Relaxed crystal structures

LiB (Pn-3m), relaxed in r2SCAN:
{"group": "Pn-3m", "origin": 1, "cell": {"a": 5.779}, "sites": [["Li", "4c", 0.75, 0.75, 0.75], ["Li", "6d", 0, 0.5, 0.5], ["B", "2a", 0, 0, 0], ["B", "8e", 0.1752, 0.1752, 0.1752]]}

LiB (P6/mmm), relaxed in r2SCAN:
{"group": "P6/mmm", "cell": {"a": 4.121, "c": 3.097}, "sites": [["Li", "2c", "1/3", "2/3", 0], ["B", "2e", 0, 0, 0.2468]]}

LiB (C2/m), relaxed in r2SCAN:
{"group": "C2/m", "cell": {"a": 16.005, "b": 7.546, "c": 4.514, "beta": 129.38}, "sites": [["Li", "4i", 0.0476, 0, 0.3398], ["Li", "4i", 0.309, 0, 0.7732], ["Li", "8j", 0.3256, 0.2456, 0.3309], ["Li", "4i", 0.0473, 0.5, 0.3475], ["B", "4i", 0.2219, 0, 0.0577], ["B", "8j", 0.1389, 0.1226, 0.0553], ["B", "8j", 0.051, 0.2481, 0.0101]]}

LiB (R-3m), relaxed in r2SCAN:
{"group": "R-3m", "cell": {"a": 8.38, "c": 10.187}, "sites": [["Li", "6c", 0, 0, 0.358], ["Li", "18h", 0.1481, 0.8519, 0.0661], ["B", "6c", 0, 0, 0.1564], ["B", "18h", 0.8853, 0.1147, 0.176]]}

LiB (R-3m), relaxed in r2SCAN:
{"group": "R-3m", "cell": {"a": 10.1, "c": 3.649}, "sites": [["Li", "18h", 0.9008, 0.0992, 0.2378], ["B", "18f", 0.4112, 0, 0]]}

LiB (P-42m), relaxed in r2SCAN:
{"group": "P-42m", "cell": {"a": 5.63, "c": 5.453}, "sites": [["Li", "4n", 0.1886, 0.1886, 0.7183], ["Li", "2e", 0.5, 0, 0], ["Li", "2f", 0.5, 0, 0.5], ["Li", "1b", 0.5, 0.5, 0.5], ["B", "1a", 0, 0, 0], ["B", "4n", 0.1984, 0.1984, 0.1966], ["B", "4n", 0.3955, 0.3955, 0.1391]]}
